Relaxed crystal structures

CuZn3Po4 (P-43m), relaxed in r2SCAN+rVV10:
{"group": "P-43m", "cell": {"a": 6.213}, "sites": [["Cu", "1a", 0, 0, 0], ["Zn", "3c", 0, 0.5, 0.5], ["Po", "4e", 0.2442, 0.2442, 0.2442]]}

LiZn4Po5 (I-4), relaxed in r2SCAN+rVV10:
{"group": "I-4", "cell": {"a": 9.929, "c": 6.281}, "sites": [["Li", "2a", 0, 0, 0], ["Zn", "8g", 0.1991, 0.3994, -0.0063], ["Po", "2c", 0, 0.5, 0.25], ["Po", "8g", 0.2, 0.8979, 0.2552]]}

LiHg4Po5 (I-4), relaxed in r2SCAN+rVV10:
{"group": "I-4", "cell": {"a": 10.485, "c": 6.602}, "sites": [["Li", "2a", 0, 0, 0], ["Hg", "8g", 0.2021, 0.4019, -0.0123], ["Po", "2c", 0, 0.5, 0.25], ["Po", "8g", 0.1911, 0.8997, 0.2404]]}

Sc2Po3 (R-3m), relaxed in r2SCAN+rVV10:
{"group": "R-3m", "cell": {"a": 4.216, "c": 31.45}, "sites": [["Sc", "6c", 0, 0, 0.3955], ["Po", "3a", 0, 0, 0], ["Po", "6c", 0, 0, 0.2197]]}

ScZr2Po6 (P-31m), relaxed in r2SCAN+rVV10:
{"group": "P-31m", "cell": {"a": 7.022, "c": 6.968}, "sites": [["Sc", "1a", 0, 0, 0], ["Zr", "2c", "1/3", "2/3", 0], ["Po", "6k", 0.3342, 0, 0.2668]]}

ScZr2Po3Te3 (P-31m), relaxed in r2SCAN+rVV10:
{"group": "P-31m", "cell": {"a": 6.957, "c": 13.707}, "sites": [["Sc", "2e", 0, 0, 0.2418], ["Zr", "4h", "1/3", "2/3", 0.2413], ["Te", "6k", 0.6655, 0, 0.1168], ["Po", "6k", 0.334, 0, 0.3815]]}

ScZrPo2Te2 (P2/m), relaxed in r2SCAN+rVV10:
{"group": "P2/m", "cell": {"a": 6.964, "b": 3.997, "c": 13.692, "beta": 90.26}, "sites": [["Sc", "2m", 0.0007, 0, 0.2417], ["Zr", "2n", 0.4988, 0.5, 0.2401], ["Te", "2m", 0.6664, 0, 0.1162], ["Te", "2n", 0.1665, 0.5, 0.1174], ["Po", "2m", 0.3356, 0, 0.3823], ["Po", "2n", 0.832, 0.5, 0.3819]]}

YZr2Po3Te3 (P-31m), relaxed in r2SCAN+rVV10:
{"group": "P-31m", "cell": {"a": 7.115, "c": 13.661}, "sites": [["Y", "2e", 0, 0, 0.2411], ["Zr", "4h", "1/3", "2/3", 0.2429], ["Te", "6k", 0.6502, 0, 0.1164], ["Po", "6k", 0.3449, 0, 0.3835]]}

ScHf2Po3Te3 (P-31m), relaxed in r2SCAN+rVV10:
{"group": "P-31m", "cell": {"a": 6.93, "c": 13.772}, "sites": [["Sc", "2e", 0, 0, 0.2414], ["Hf", "4h", "1/3", "2/3", 0.241], ["Te", "6k", 0.663, 0, 0.118], ["Po", "6k", 0.3358, 0, 0.3794]]}

ScZr2Po4Te2 (P2/m), relaxed in r2SCAN+rVV10:
{"group": "P2/m", "cell": {"a": 6.976, "b": 4.017, "c": 20.671, "beta": 90.12}, "sites": [["Sc", "2m", 0.0007, 0, 0.1603], ["Zr", "2n", 0.4991, 0.5, 0.1589], ["Zr", "1c", 0, 0, 0.5], ["Zr", "1h", 0.5, 0.5, 0.5], ["Te", "2m", 0.6665, 0, 0.0774], ["Te", "2n", 0.1671, 0.5, 0.0783], ["Po", "2m", 0.335, 0, 0.2529], ["Po", "2n", 0.832, 0.5, 0.2528], ["Po", "2m", 0.6664, 0, 0.4089], ["Po", "2n", 0.1662, 0.5, 0.4089]]}

ScZr2Po4Te2 (C2/m), relaxed in r2SCAN+rVV10:
{"group": "C2/m", "cell": {"a": 6.991, "b": 12.099, "c": 6.863, "beta": 90.01}, "sites": [["Sc", "2a", 0, 0, 0], ["Zr", "4g", 0, 0.336, 0], ["Te", "4i", 0.3328, 0, 0.2551], ["Po", "8j", 0.8331, 0.1677, 0.2711]]}

ScZr2Po4Te2 (C2/m), relaxed in r2SCAN+rVV10:
{"group": "C2/m", "cell": {"a": 20.984, "b": 4.034, "c": 6.851, "beta": 89.52}, "sites": [["Sc", "2a", 0, 0, 0], ["Zr", "4i", 0.3371, 0, 0.0027], ["Te", "4i", 0.4441, 0, 0.2542], ["Po", "4i", 0.1109, 0, 0.2763], ["Po", "4i", 0.7765, 0, 0.2682]]}
